Relaxed surfaces of Cs3V13O28F12 (I-43m)

Miller indices refer to the conventional cell with roughly a = 11.8 Å. A slab's termination, or an adsorbate's site, needn't be the most stable one. Unless it was free, the lattice is the bulk crystal's, which may come from another functional.

A (110) slab (6 Cs, 24 F, 56 O and 26 V atoms), relaxed in r2SCAN with the first 68 atoms held:
112
Lattice="10.2375 0 0 -3.4125 9.652 0 0 0 34.7798" pbc="T T F"
V 0 0 13.21
O 1.693 0 13.21
F 3.604 1.523 13.21
O -0.564 1.596 13.21
V 7.416 1.984 13.21
O 6.068 2.799 13.21
F 0.235 3.906 13.21
Cs 3.413 4.826 13.21
O 6.445 6.312 13.21
O 0.616 6.654 13.21
V -0.602 7.653 13.21
O 3.803 8.18 13.21
O 7.215 0.736 14.485
F 8.318 3.144 14.53
O -1.711 7.048 14.485
F 0.192 8.89 14.53
O 6.261 8.854 14.593
O 1.701 2.406 14.829
V 2.811 1 14.942
V 0.005 2.983 14.942
V 6.83 6.661 14.928
V 4.003 8.66 14.928
F 4.905 6.937 15.274
O 6.895 5.254 15.635
O 2.656 8.252 15.635
O 4.029 1.499 15.807
O 0.07 4.298 15.807
O 1.701 0.198 16.103
O -0.38 1.67 16.103
O 3.483 4.925 16.549
F 7.06 7.699 16.593
F 4.905 9.222 16.593
V 0.005 0.008 16.659
Cs 6.825 2.413 17.39
Cs 0 7.239 17.39
V 3.418 4.834 18.12
O 0.07 0.099 18.231
F 3.647 2.873 18.187
F 1.493 4.396 18.187
O 5.114 5.024 18.677
O 3.032 6.496 18.677
O 7.441 6.325 18.973
O 3.483 9.124 18.973
O 3.483 0.428 19.145
O -0.757 3.426 19.145
F 1.493 2.111 19.506
V 6.223 5.826 19.838
V 3.418 7.809 19.838
V 3.418 1.835 19.852
V 0.591 3.834 19.852
O 5.114 7.232 19.951
O 2.848 4.028 20.187
O 5.114 2.222 20.295
F 7.017 4.064 20.25
O 0.39 5.562 20.295
F 1.493 7.97 20.25
Cs 0 0 21.569
O 3.032 1.486 21.569
O 7.441 1.828 21.569
V 6.223 2.827 21.569
O 0.39 3.354 21.569
V 3.413 4.826 21.569
O 5.105 4.826 21.569
F 7.017 6.349 21.569
O 2.848 6.422 21.569
V 0.591 6.81 21.569
O -0.757 7.625 21.569
F 3.647 8.732 21.569
O 0.126 0.178 8.202
Cs 6.733 2.443 9.519
Cs 0.059 7.162 9.519
V 0.017 0.024 9.771
F 7.057 7.69 9.783
F 4.898 9.217 9.783
O 1.701 0.162 10.353
O -0.415 1.658 10.353
O 4.008 1.529 10.563
O 0.105 4.289 10.563
O 6.879 5.272 10.761
O 2.677 8.243 10.761
F 4.877 6.897 11.123
V 2.821 1.02 11.495
V 0.022 2.999 11.495
V 6.818 6.673 11.512
V 4.019 8.653 11.512
O 1.704 2.41 11.583
O 6.239 8.823 11.823
O 7.228 0.735 11.917
F 8.319 3.167 11.891
O -1.716 7.059 11.917
F 0.213 8.899 11.891
O 5.106 2.232 22.818
O 0.403 5.558 22.818
O 2.844 4.022 22.934
F 7.029 4.085 22.854
F 1.508 7.988 22.854
O 5.082 7.187 23.15
V 3.424 1.838 23.318
V 0.592 3.841 23.318
V 6.215 5.79 23.325
V 3.387 7.79 23.325
F 1.475 2.086 23.623
O 3.499 0.42 23.964
O -0.771 3.439 23.964
O 7.371 6.368 24.218
O 3.547 9.072 24.218
O 5.085 5.004 24.449
O 3.023 6.462 24.449
F 3.61 2.859 24.972
F 1.493 4.356 24.972
V 3.4 4.809 25.063
O 3.53 4.992 26.609

A (100) slab (6 Cs, 24 F, 56 O and 26 V atoms), relaxed in r2SCAN:
112
Lattice="11.8213 0 0 0 11.8213 0 0 0 29.3906" pbc="T T F"
O 3.553 0.2 8.16
O 0.2 3.553 8.16
O 11.622 8.268 8.16
O 8.268 11.622 8.16
F 10.324 1.498 8.388
F 1.498 10.324 8.388
O 1.129 1.129 8.788
O 10.692 10.692 8.788
V 2.435 0.001 9.234
V 0.001 2.435 9.234
V 11.82 9.386 9.234
V 9.386 11.82 9.234
F 8.462 1.467 10.235
F 10.354 3.359 10.235
F 1.467 8.462 10.235
F 3.359 10.354 10.235
O 2.935 1.13 10.573
O 1.13 2.935 10.573
O 10.691 8.887 10.573
O 8.887 10.691 10.573
O 10.83 0.992 10.751
O 0.992 10.83 10.751
O 3.558 3.558 11.51
O 8.263 8.263 11.51
V 0 0 11.699
V 2.441 2.441 11.66
V 9.386 2.435 11.691
V 2.435 9.386 11.691
V 9.381 9.381 11.66
O 8.272 3.55 11.811
O 3.55 8.272 11.811
Cs 5.911 0 11.918
Cs 0 5.911 11.918
Cs 5.911 5.911 11.898
O 0.974 0.974 12.691
O 10.847 10.847 12.691
O 8.875 1.144 12.835
O 10.677 2.947 12.835
O 1.144 8.875 12.835
O 2.947 10.677 12.835
F 3.326 1.468 13.161
F 1.468 3.326 13.161
F 10.353 8.495 13.161
F 8.495 10.353 13.161
V 9.386 0.005 14.122
V 11.817 2.435 14.122
V 0.005 9.386 14.122
V 2.435 11.817 14.122
O 5.793 2.36 14.157
O 2.36 5.793 14.157
O 9.461 6.028 14.157
O 6.028 9.461 14.157
F 7.369 4.453 14.353
F 4.453 7.369 14.353
O 10.68 1.141 14.637
O 1.141 10.68 14.637
O 4.769 4.769 14.754
O 7.052 7.052 14.754
F 1.458 1.458 15.037
F 10.363 10.363 15.037
O 8.271 0.118 15.234
O 11.704 3.55 15.234
O 0.118 8.271 15.234
O 3.55 11.704 15.234
V 5.906 3.475 15.269
V 3.475 5.906 15.269
V 8.346 5.915 15.269
V 5.915 8.346 15.269
F 7.379 2.584 16.229
F 9.237 4.443 16.229
F 2.584 7.379 16.229
F 4.443 9.237 16.229
O 4.767 2.964 16.556
O 2.964 4.767 16.556
O 8.857 7.054 16.556
O 7.054 8.857 16.556
O 6.885 4.937 16.699
O 4.937 6.885 16.699
Cs 0 0 17.492
Cs 5.911 0 17.473
Cs 0 5.911 17.473
O 2.361 2.361 17.58
O 9.46 9.46 17.58
V 3.475 3.475 17.7
V 8.351 3.47 17.731
V 5.911 5.911 17.692
V 8.346 8.346 17.7
V 3.47 8.351 17.731
O 9.469 2.352 17.881
O 2.352 9.469 17.881
O 4.919 4.919 18.639
O 6.902 6.902 18.639
O 7.041 2.976 18.818
O 8.845 4.781 18.818
O 2.976 7.041 18.818
O 4.781 8.845 18.818
F 4.444 2.551 19.156
F 2.551 4.444 19.156
F 9.27 7.377 19.156
F 7.377 9.27 19.156
V 5.912 3.475 20.156
V 3.475 5.912 20.156
V 8.346 5.909 20.156
V 5.909 8.346 20.156
O 7.04 4.781 20.603
O 4.781 7.04 20.603
F 4.413 4.413 21.003
F 7.408 7.408 21.003
O 6.11 2.357 21.231
O 9.464 5.711 21.231
O 2.357 6.11 21.231
O 5.711 9.464 21.231

A (111) slab (9 Cs, 36 F, 84 O and 39 V atoms), relaxed in r2SCAN with the first 93 atoms held:
168
Lattice="16.7178 0 0 8.3589 14.4781 0 0 0 31.4034" pbc="T T F"
O 5.02 0.099 12.43
O 11.697 0.099 12.43
O 2.596 4.298 12.43
O 14.122 4.298 12.43
O 5.935 10.081 12.43
O 10.783 10.081 12.43
F 16.718 3.906 12.594
F 11.742 12.525 12.594
F 21.694 12.525 12.594
O 8.359 3.354 12.749
O 7.084 5.562 12.749
O 9.634 5.562 12.749
V 6.641 3.834 12.95
V 10.077 3.834 12.95
V 8.359 6.81 12.95
F 6.296 2.111 13.852
F 10.422 2.111 13.852
F 4.976 4.396 13.852
F 11.742 4.396 13.852
F 7.04 7.97 13.852
F 9.678 7.97 13.852
O 0 0 14.052
O 2.893 0.198 14.061
O 13.825 0.198 14.061
O 1.618 2.406 14.061
O 15.1 2.406 14.061
O 7.084 11.874 14.061
O 9.634 11.874 14.061
O 14.294 8.252 15.015
O 19.142 8.252 15.015
O 16.718 12.451 15.015
V 1.731 1 15.17
V 14.987 1 15.17
O 6.977 4.028 15.208
O 9.741 4.028 15.208
O 8.359 6.422 15.208
V 8.359 12.479 15.17
O 8.359 1.486 15.392
O 5.466 6.496 15.392
O 11.252 6.496 15.392
O 5.935 0.428 15.842
O 10.783 0.428 15.842
V 6.641 1.835 15.777
V 10.077 1.835 15.777
V 4.91 4.834 15.777
V 8.359 4.826 15.772
V 11.808 4.834 15.777
Cs 16.718 4.826 15.772
O 3.338 4.925 15.842
O 13.379 4.925 15.842
V 6.628 7.809 15.777
V 10.09 7.809 15.777
O 5.763 9.124 15.842
O 10.955 9.124 15.842
Cs 12.538 12.065 15.772
Cs 20.897 12.065 15.772
F 16.718 1.523 15.964
F 4.976 2.873 16.007
F 11.742 2.873 16.007
F 8.359 8.732 16.007
F 9.678 13.716 15.964
F 23.757 13.716 15.964
O 16.718 8.18 16.162
O 15.443 10.388 16.162
O 17.992 10.388 16.162
O 2.596 1.499 16.388
O 14.122 1.499 16.388
V 15 8.66 16.363
V 18.436 8.66 16.363
O 8.359 11.48 16.388
V 16.718 11.636 16.363
F 14.654 6.937 17.265
F 18.781 6.937 17.265
F 13.335 9.222 17.265
F 20.1 9.222 17.265
F 15.399 12.796 17.265
F 18.037 12.796 17.265
O 7.084 2.222 17.473
O 9.634 2.222 17.473
O 8.359 4.826 17.465
O 5.466 5.024 17.473
O 11.252 5.024 17.473
O 6.741 7.232 17.473
O 9.977 7.232 17.473
V 8.359 2.827 18.583
V 6.628 5.826 18.583
V 10.09 5.826 18.583
O 15.336 8.854 18.62
O 18.1 8.854 18.62
O 16.718 11.248 18.62
O 16.718 6.312 18.804
O 13.825 11.322 18.804
O 19.611 11.322 18.804
O 16.718 2.728 8.138
O 10.722 13.114 8.138
O 22.714 13.114 8.138
O 1.264 0.73 9.381
O 15.453 0.73 9.381
O 8.359 13.018 9.381
V 16.718 1.983 9.514
V 10.076 13.487 9.514
V 23.359 13.487 9.514
F 15.414 3.174 10.452
F 18.022 3.174 10.452
F 10.456 11.762 10.452
F 22.98 11.762 10.452
F 11.76 14.02 10.452
F 21.676 14.02 10.452
O 5.968 3.445 11.589
O 10.75 3.445 11.589
O 8.359 7.587 11.589
O 16.718 1.608 11.833
O 9.751 13.674 11.833
O 23.684 13.674 11.833
O 2.893 1.67 11.993
O 13.825 1.67 11.993
O 8.359 11.138 11.993
V 3.445 0.014 12.334
V 13.273 0.014 12.334
V 1.734 2.976 12.334
V 14.983 2.976 12.334
V 6.649 11.488 12.334
V 10.069 11.488 12.334
V 0 0 12.355
Cs 8.359 0.103 12.51
Cs 4.269 7.187 12.51
Cs 12.449 7.187 12.51
Cs 4.235 2.445 19.018
Cs 12.483 2.445 19.018
Cs 8.359 9.588 19.018
V 14.998 6.66 19.226
V 18.438 6.66 19.226
V 13.267 9.659 19.226
V 16.718 9.652 19.196
V 20.169 9.659 19.226
V 14.987 12.637 19.226
V 18.449 12.637 19.226
O 14.334 5.219 19.283
O 19.102 5.219 19.283
O 11.686 9.804 19.283
O 21.749 9.804 19.283
O 14.071 13.933 19.283
O 19.365 13.933 19.283
F 7.026 4.057 19.395
F 9.692 4.057 19.395
F 8.359 6.365 19.395
F 13.334 7.698 19.384
F 20.102 7.698 19.384
F 16.718 13.56 19.384
O 8.359 1.827 19.785
O 5.762 6.326 19.785
O 10.956 6.326 19.785
O 15.458 7.061 20.877
O 17.978 7.061 20.877
O 16.718 9.652 20.879
O 13.844 9.856 20.877
O 19.592 9.856 20.877
O 15.104 12.039 20.877
O 18.332 12.039 20.877
V 16.718 7.661 22.034
V 14.993 10.648 22.034
V 18.442 10.648 22.034
F 15.408 8.896 22.822
F 18.028 8.896 22.822
F 16.718 11.165 22.822
O 16.718 6.599 23.18
O 14.074 11.178 23.18
O 19.362 11.178 23.18

A (211) slab (9 Cs, 36 F, 84 O and 39 V atoms), relaxed in r2SCAN with the first 117 atoms held:
168
Lattice="10.2375 0 0 0 16.7178 0 0 0 34.7277" pbc="T T F"
V 3.413 0 12.588
O 5.105 0 12.588
V 3.418 3.449 12.595
Cs 3.413 8.359 12.588
V 3.418 13.269 12.595
O 3.483 5.02 12.687
O 3.483 11.697 12.687
O 5.114 2.893 12.786
O 5.114 13.825 12.786
O 6.895 5.935 13.016
O 6.895 10.783 13.016
O 0.39 1.275 13.323
O 0.39 15.443 13.323
V 6.223 1.731 13.587
V 6.223 14.987 13.587
F 7.017 0 14.111
O 7.441 2.596 14.087
O 6.445 8.359 14.073
O 7.441 14.122 14.087
O 2.848 0 14.183
O 3.032 2.893 14.258
O 3.032 13.825 14.258
V 6.83 6.641 14.423
O 0.616 8.359 14.416
V 6.83 10.077 14.423
V 0.591 0 14.571
F 4.905 6.296 14.699
F 4.905 10.422 14.699
O 8.526 7.084 14.809
O 8.526 9.634 14.809
O 5.114 1.618 14.994
Cs 0 4.179 15.001
Cs 0 12.538 15.001
O 5.114 15.1 14.994
O 9.481 0 15.387
V 9.636 8.359 15.415
F 7.06 4.976 15.461
F 7.06 11.742 15.461
V 3.418 1.731 15.571
V 3.418 14.987 15.571
F 1.493 1.319 15.732
F 1.493 15.399 15.732
O 3.803 8.359 15.942
O 2.656 5.935 16.014
O 2.656 10.783 16.014
V 4.003 6.641 16.422
V 4.003 10.077 16.422
F 3.647 0 16.493
O 6.261 6.977 16.616
O 6.261 9.741 16.616
F 0.192 7.04 16.652
F 0.192 9.678 16.652
O 3.483 2.596 16.886
O 3.483 14.122 16.886
F 4.905 4.976 16.984
F 4.905 11.742 16.984
Cs 6.825 0 17.414
V 6.83 4.91 17.421
V 6.825 8.359 17.414
O 8.518 8.359 17.414
V 6.83 11.808 17.421
O 6.895 3.338 17.513
O 6.895 13.379 17.513
O 8.526 5.466 17.612
O 8.526 11.252 17.612
O 0.07 2.424 17.842
O 0.07 14.294 17.842
O 3.803 7.084 18.149
O 3.803 9.634 18.149
V 9.636 6.628 18.413
V 9.636 10.09 18.413
O 9.857 0 18.899
O 0.616 5.763 18.913
F 0.192 8.359 18.937
O 0.616 10.955 18.913
O 6.261 8.359 19.009
O 6.445 5.466 19.084
O 6.445 11.252 19.084
O 4.029 0 19.242
V 0.005 1.718 19.249
V 0.005 15 19.249
V 4.003 8.359 19.397
F 8.318 2.063 19.525
F 8.318 14.654 19.525
O 1.701 1.275 19.635
O 1.701 15.443 19.635
Cs 3.413 4.179 19.827
O 8.526 6.741 19.82
O 8.526 9.977 19.82
Cs 3.413 12.538 19.827
V 2.811 0 20.241
O 2.656 8.359 20.213
F 0.235 3.383 20.287
F 0.235 13.335 20.287
V 6.83 6.628 20.397
V 6.83 10.09 20.397
F 4.905 7.04 20.558
F 4.905 9.678 20.558
O 7.215 0 20.768
O 6.068 2.424 20.84
O 6.068 14.294 20.84
V 7.416 1.718 21.248
V 7.416 15 21.248
F 7.06 8.359 21.319
O 9.673 1.382 21.442
O 9.673 15.336 21.442
F 3.604 1.319 21.478
F 3.604 15.399 21.478
O 6.895 5.763 21.712
O 6.895 10.955 21.712
F 8.318 3.383 21.81
F 8.318 13.335 21.81
V 0 0 22.24
O 1.693 0 22.24
V 0.005 3.449 22.247
Cs 0 8.359 22.24
V 0.005 13.269 22.247
O 3.539 2.352 8.174
O 3.539 14.365 8.174
O 3.017 0 9.329
O 7.383 0 9.542
V 3.411 1.725 9.604
V 3.411 14.993 9.604
F 1.493 2.117 9.9
F 1.493 14.601 9.9
O 5.083 1.263 10.043
O 5.083 15.455 10.043
V 6.229 0 10.602
F 3.603 3.408 10.653
F 3.603 13.31 10.653
O 0.371 0 11.128
O 9.471 2.433 11.227
O 9.471 14.284 11.227
V 0.581 1.717 11.567
V 0.581 15.001 11.567
O 2.837 1.403 11.839
O 2.837 15.314 11.839
F 7.024 1.299 11.867
F 7.024 15.419 11.867
F 1.47 3.426 12.218
F 1.47 13.291 12.218
O 1.687 2.878 22.421
O 0.092 5.032 22.399
O 0.092 11.685 22.399
O 1.687 13.84 22.421
O 7.217 1.282 22.985
O 7.217 15.436 22.985
V 2.813 1.719 23.239
V 2.813 14.998 23.239
F 3.621 0 23.732
O 3.993 2.654 23.745
O 3.993 14.064 23.745
O 9.646 0 23.838
O 9.831 2.87 23.882
O 9.831 13.848 23.882
V 7.436 0 24.225
Cs 6.701 3.9 24.307
Cs 6.701 12.818 24.307
O 1.684 1.607 24.609
O 1.684 15.11 24.609
O 6.094 0 25.042
V 0.015 1.72 25.231
V 0.015 14.998 25.231
F 8.299 1.351 25.415
F 8.299 15.367 25.415
F 0.194 0 26.168
O 0.108 2.657 26.489
O 0.108 14.061 26.489
